Relaxed crystal structures

MgTl3 (Imm2), relaxed in r2SCAN:
{"group": "Imm2", "cell": {"a": 3.562, "b": 10.855, "c": 5.661}, "sites": [["Mg", "2a", 0, 0, 0], ["Tl", "2b", 0, 0.5, -0.0274], ["Tl", "4d", 0, 0.2648, 0.3612]]}

LiMgIr2 (Imm2), relaxed in r2SCAN:
{"group": "Imm2", "cell": {"a": 2.815, "b": 8.532, "c": 4.67}, "sites": [["Mg", "2a", 0, 0, 0], ["Li", "2b", 0, 0.5, 0.0082], ["Ir", "4d", 0, 0.248, 0.3737]]}

MgIr2Pt (Imm2), relaxed in r2SCAN:
{"group": "Imm2", "cell": {"a": 2.762, "b": 8.938, "c": 4.766}, "sites": [["Mg", "2a", 0, 0, 0], ["Pt", "2b", 0, 0.5, 0.0121], ["Ir", "4d", 0, 0.2462, 0.3284]]}

MgOsIr2 (Imm2), relaxed in r2SCAN:
{"group": "Imm2", "cell": {"a": 2.73, "b": 8.813, "c": 4.792}, "sites": [["Mg", "2a", 0, 0, 0], ["Os", "2b", 0, 0.5, 0.0149], ["Ir", "4d", 0, 0.2415, 0.3379]]}

MgHg3 (Imm2), relaxed in r2SCAN:
{"group": "Imm2", "cell": {"a": 3.181, "b": 12.033, "c": 4.944}, "sites": [["Mg", "2a", 0, 0, 0], ["Hg", "2b", 0, 0.5, -0.0114], ["Hg", "4d", 0, 0.2935, 0.4213]]}

MgCd3 (Imm2), relaxed in r2SCAN:
{"group": "Imm2", "cell": {"a": 3.15, "b": 10.089, "c": 5.35}, "sites": [["Mg", "2a", 0, 0, 0], ["Cd", "2b", 0, 0.5, 0.0031], ["Cd", "4d", 0, 0.2512, 0.3338]]}

MgPb3 (Immm), relaxed in r2SCAN:
{"group": "Immm", "cell": {"a": 3.424, "b": 5.851, "c": 11.459}, "sites": [["Mg", "2a", 0, 0, 0], ["Pb", "2c", 0.5, 0.5, 0], ["Pb", "4j", 0.5, 0, 0.2315]]}

CaPb3 (Imm2), relaxed in r2SCAN:
{"group": "Imm2", "cell": {"a": 3.782, "b": 11.376, "c": 5.651}, "sites": [["Ca", "2a", 0, 0, 0], ["Pb", "2b", 0, 0.5, 0.0007], ["Pb", "4d", 0, 0.2447, 0.3571]]}

MgRhIr2 (Imm2), relaxed in r2SCAN:
{"group": "Imm2", "cell": {"a": 2.747, "b": 8.792, "c": 4.731}, "sites": [["Mg", "2a", 0, 0, 0], ["Rh", "2b", 0, 0.5, 0.0148], ["Ir", "4d", 0, 0.2453, 0.3312]]}
